Relaxed structures: Fm-3m Ag(111) on I4/mcm Nb5Ge3(110)

5 cells of Ag(111) on 1 of Nb5Ge3(110), with [1-21] along [001]; the film is strained by +2.5% and −0.4% in the plane and −0.6% along its normal. The learned potential PET-MAD placed the film on the substrate, for up to three pairs of terminations. DFT then relaxed up to 6 Å on each side of the interface, with the rest of the substrate held and the rest of the film rigid, and the same atoms of each slab alone.

The interface (25 Ag, 12 Ge and 20 Nb atoms), relaxed in r2SCAN+rVV10:
57
Lattice="5.123 0 0 2.5615 7.1854 0 0 0 38.4" pbc="T T F"
Ge 1.284 0.003 6.885
Ge 3.842 0.001 6.89
Nb 2.566 2.117 7.942
Nb 2.567 5.07 7.942
Ge 5.125 3.591 8.008
Nb 5.124 1.068 9.042
Nb 5.127 6.114 9.041
Nb 3.849 3.592 10.434
Nb 6.392 3.594 10.434
Ge 2.558 1.217 10.451
Ge 2.56 5.97 10.453
Nb 5.121 1.051 11.908
Nb 5.122 6.137 11.908
Ge 5.123 3.593 12.824
Nb 2.562 2.142 12.989
Nb 2.562 5.044 12.989
Ge 1.281 0 14.04
Ge 3.842 0 14.04
Nb 5.138 2.128 15.089
Nb 5.115 5.057 15.088
Ge 2.561 3.593 15.251
Nb 2.562 1.057 16.197
Nb 2.57 6.131 16.197
Ge 5.12 1.204 17.617
Nb 1.288 3.595 17.634
Nb 3.847 3.594 17.615
Ge 5.127 5.985 17.616
Nb 2.568 6.175 19.137
Nb 2.544 1.002 19.167
Nb 5.178 2.198 20.037
Nb 5.139 5.009 20.042
Ge 2.621 3.592 20.053
Ag 3.978 0.533 21.944
Ag 3.975 6.622 21.997
Ag 1.744 2.179 22.279
Ag 6.86 4.979 22.275
Ag 4.313 3.58 22.412
Ag 0.712 0.727 24.484
Ag 5.843 6.487 24.474
Ag 3.345 2.134 24.591
Ag 5.963 3.604 24.613
Ag 3.355 5.082 24.581
Ag 2.455 0.725 26.883
Ag 5.017 2.162 26.883
Ag 2.455 3.599 26.883
Ag 5.017 5.036 26.883
Ag 2.455 6.473 26.883
Ag 4.133 0.725 29.205
Ag 1.571 2.162 29.205
Ag 4.133 3.599 29.205
Ag 6.694 5.036 29.205
Ag 4.133 6.473 29.205
Ag 0.687 0.726 31.543
Ag 3.249 2.163 31.543
Ag 5.81 3.6 31.543
Ag 3.249 5.037 31.543
Ag 5.81 6.474 31.543

The slab of I4/mcm Nb5Ge3(110) alone (12 Ge and 20 Nb atoms), relaxed in r2SCAN+rVV10:
32
Lattice="5.123 0 0 2.5615 7.1854 0 0 0 26.88" pbc="T T F"
Ge 1.284 0.003 6.824
Ge 3.842 0.001 6.829
Nb 2.566 2.117 7.881
Ge 5.125 3.591 7.947
Nb 2.567 5.07 7.881
Nb 5.124 1.068 8.981
Nb 5.127 6.114 8.98
Ge 2.558 1.217 10.39
Nb 3.849 3.592 10.373
Nb 6.392 3.594 10.373
Ge 2.56 5.97 10.392
Nb 5.121 1.051 11.847
Nb 5.122 6.137 11.847
Ge 5.123 3.593 12.764
Nb 2.562 2.142 12.928
Nb 2.562 5.044 12.928
Ge 1.281 0 13.979
Ge 3.842 0 13.979
Nb 5.138 2.13 15.02
Nb 5.107 5.055 15.02
Ge 2.561 3.593 15.193
Nb 2.55 1.06 16.147
Nb 2.572 6.126 16.146
Ge 5.108 1.226 17.566
Nb 1.288 3.588 17.574
Nb 3.834 3.598 17.574
Ge 5.137 5.959 17.566
Nb 2.528 1.081 18.973
Nb 2.592 6.102 18.97
Nb 5.138 2.182 19.988
Nb 5.107 5.009 19.989
Ge 2.561 3.592 20.072

The strained slab of Fm-3m Ag(111) alone (25 Ag atoms), relaxed in r2SCAN+rVV10:
25
Lattice="5.123 0 0 2.5615 7.1854 0 0 0 22.4" pbc="T T F"
Ag 4.227 0.717 6.536
Ag 1.665 2.157 6.54
Ag 4.229 3.591 6.539
Ag 6.79 5.028 6.541
Ag 4.228 6.468 6.539
Ag 0.788 0.722 8.881
Ag 3.35 2.157 8.875
Ag 5.91 3.593 8.877
Ag 3.348 5.032 8.877
Ag 5.912 6.468 8.877
Ag 2.46 0.722 11.203
Ag 5.021 2.159 11.203
Ag 2.46 3.596 11.203
Ag 5.021 5.033 11.203
Ag 2.46 6.47 11.203
Ag 4.137 0.722 13.525
Ag 1.575 2.159 13.525
Ag 4.137 3.596 13.525
Ag 6.698 5.033 13.525
Ag 4.137 6.47 13.525
Ag 0.692 0.723 15.864
Ag 3.253 2.16 15.864
Ag 5.815 3.597 15.864
Ag 3.253 5.034 15.864
Ag 5.814 6.471 15.864

The interface (25 Ag, 12 Ge and 20 Nb atoms), relaxed in r2SCAN+rVV10:
57
Lattice="5.123 0 0 2.5615 7.1854 0 0 0 38.4" pbc="T T F"
Ge 6.402 7.185 6.696
Nb 2.54 2.125 7.646
Nb 2.589 5.061 7.649
Ge 5.131 3.591 7.669
Nb 5.203 1.058 8.725
Nb 5.054 6.125 8.724
Ge 2.595 1.219 10.137
Nb 3.851 3.6 10.093
Nb 6.397 3.585 10.098
Ge 2.528 5.967 10.138
Nb 5.128 1.053 11.573
Nb 5.115 6.134 11.574
Ge 5.123 3.593 12.498
Nb 2.562 2.142 12.662
Nb 2.562 5.044 12.662
Ge 1.281 0 13.714
Ge 3.842 0 13.714
Nb 5.123 2.142 14.765
Nb 5.123 5.044 14.765
Ge 2.562 3.593 14.93
Nb 2.558 1.044 15.863
Nb 2.556 6.136 15.861
Ge 5.151 1.21 17.307
Nb 3.828 3.58 17.307
Nb 6.398 3.602 17.305
Ge 5.064 5.967 17.323
Nb 2.634 1.073 18.747
Nb 2.435 6.105 18.74
Nb 5.151 2.187 19.77
Ge 2.567 3.587 19.796
Nb 5.089 5.013 19.819
Ge 3.781 7.176 20.663
Ag 3.85 0.082 21.475
Ag 4.125 2.958 22.317
Ag 1.595 4.454 22.257
Ag 1.541 1.665 22.515
Ag 4.196 5.727 22.639
Ag 3.289 1.536 24.684
Ag 5.792 3.04 24.737
Ag 5.919 5.898 24.722
Ag 0.709 0.135 24.75
Ag 3.22 4.389 24.776
Ag 2.382 0.119 27.06
Ag 4.943 1.556 27.06
Ag 2.382 2.994 27.06
Ag 4.943 4.431 27.06
Ag 2.382 5.868 27.06
Ag 4.059 0.12 29.382
Ag 1.498 1.557 29.382
Ag 4.059 2.994 29.382
Ag 6.621 4.431 29.382
Ag 4.059 5.868 29.382
Ag 0.614 0.121 31.72
Ag 3.175 1.558 31.72
Ag 5.737 2.995 31.72
Ag 3.175 4.432 31.72
Ag 5.737 5.869 31.72

The slab of I4/mcm Nb5Ge3(110) alone (12 Ge and 20 Nb atoms), relaxed in r2SCAN+rVV10:
32
Lattice="5.123 0 0 2.5615 7.1854 0 0 0 28" pbc="T T F"
Ge 6.402 7.185 6.981
Nb 2.54 2.125 7.931
Nb 2.589 5.061 7.935
Ge 5.131 3.591 7.954
Nb 5.203 1.058 9.01
Nb 5.054 6.125 9.009
Ge 2.595 1.219 10.422
Nb 3.851 3.6 10.379
Nb 6.397 3.585 10.383
Ge 2.528 5.967 10.423
Nb 5.128 1.053 11.859
Nb 5.115 6.134 11.859
Ge 5.123 3.593 12.783
Nb 2.562 2.142 12.948
Nb 2.562 5.044 12.948
Ge 1.281 0 13.999
Ge 3.842 0 13.999
Nb 5.123 2.142 15.05
Nb 5.123 5.044 15.05
Ge 2.562 3.593 15.215
Nb 2.553 1.041 16.149
Nb 2.57 6.144 16.149
Ge 5.163 1.223 17.595
Nb 3.84 3.583 17.598
Nb 6.405 3.602 17.598
Ge 5.082 5.963 17.595
Nb 2.633 1.061 19.019
Nb 2.489 6.124 19.019
Nb 5.113 2.107 20.074
Ge 2.562 3.593 20.1
Nb 5.133 5.079 20.074
Ge 1.28 0 21.032

The interface (25 Ag, 12 Ge and 20 Nb atoms), relaxed in r2SCAN+rVV10:
57
Lattice="5.123 0 0 2.5615 7.1854 0 0 0 38.4" pbc="T T F"
Ge 5.13 3.59 7.046
Nb 2.567 2.214 7.122
Nb 2.564 4.957 7.134
Nb 5.126 1.072 8.128
Nb 5.131 6.115 8.123
Ge 2.559 1.214 9.545
Nb 3.845 3.592 9.499
Nb 6.4 3.592 9.502
Ge 2.559 5.972 9.546
Nb 5.121 1.053 10.963
Nb 5.122 6.134 10.963
Ge 5.123 3.593 11.9
Nb 2.562 2.142 12.065
Nb 2.562 5.044 12.065
Ge 1.281 0 13.116
Ge 3.842 0 13.116
Nb 5.123 2.142 14.168
Nb 5.123 5.044 14.168
Ge 2.562 3.593 14.332
Nb 2.554 1.049 15.264
Nb 2.569 6.135 15.264
Ge 5.126 1.22 16.722
Nb 1.284 3.592 16.723
Nb 3.838 3.591 16.724
Ge 5.12 5.963 16.721
Nb 2.561 1.086 18.117
Nb 2.562 6.095 18.116
Nb 5.133 2.153 19.242
Ge 2.56 3.591 19.187
Nb 5.113 5.027 19.24
Ge 3.84 7.179 20.175
Ge 6.402 7.184 20.184
Ag 2.542 2.173 21.75
Ag 2.539 5.006 21.767
Ag 5.075 3.593 21.901
Ag 5.125 0.834 22.288
Ag 5.121 6.353 22.291
Ag 1.597 3.606 24.26
Ag 1.678 0.774 24.449
Ag 4.139 2.209 24.411
Ag 4.135 4.999 24.417
Ag 6.802 6.444 24.451
Ag 3.314 0.728 26.732
Ag 5.876 2.165 26.732
Ag 3.314 3.602 26.732
Ag 5.876 5.039 26.732
Ag 3.314 6.476 26.732
Ag 4.991 0.728 29.054
Ag 2.43 2.165 29.054
Ag 4.991 3.602 29.054
Ag 2.43 5.039 29.054
Ag 4.991 6.476 29.054
Ag 1.546 0.729 31.392
Ag 4.107 2.166 31.392
Ag 1.546 3.603 31.392
Ag 4.107 5.04 31.392
Ag 6.669 6.478 31.392

The slab of I4/mcm Nb5Ge3(110) alone (12 Ge and 20 Nb atoms), relaxed in r2SCAN+rVV10:
32
Lattice="5.123 0 0 2.5615 7.1854 0 0 0 26.88" pbc="T T F"
Ge 5.13 3.59 6.827
Nb 2.567 2.214 6.902
Nb 2.564 4.957 6.915
Nb 5.126 1.072 7.909
Nb 5.131 6.115 7.904
Ge 2.559 1.214 9.325
Nb 3.845 3.592 9.28
Nb 6.4 3.592 9.283
Ge 2.559 5.972 9.326
Nb 5.121 1.053 10.744
Nb 5.122 6.134 10.743
Ge 5.123 3.593 11.681
Nb 2.562 2.142 11.846
Nb 2.562 5.044 11.846
Ge 1.281 0 12.897
Ge 3.842 0 12.897
Nb 5.123 2.142 13.948
Nb 5.123 5.044 13.948
Ge 2.562 3.593 14.113
Nb 2.559 1.053 15.034
Nb 2.564 6.133 15.034
Ge 5.128 1.203 16.504
Nb 3.846 3.591 16.495
Nb 6.4 3.595 16.495
Ge 5.118 5.982 16.504
Nb 2.551 1.087 17.942
Nb 2.571 6.098 17.942
Nb 5.131 2.118 18.982
Ge 2.562 3.593 18.976
Nb 5.116 5.068 18.982
Ge 1.281 0 20.088
Ge 3.843 0.001 20.076
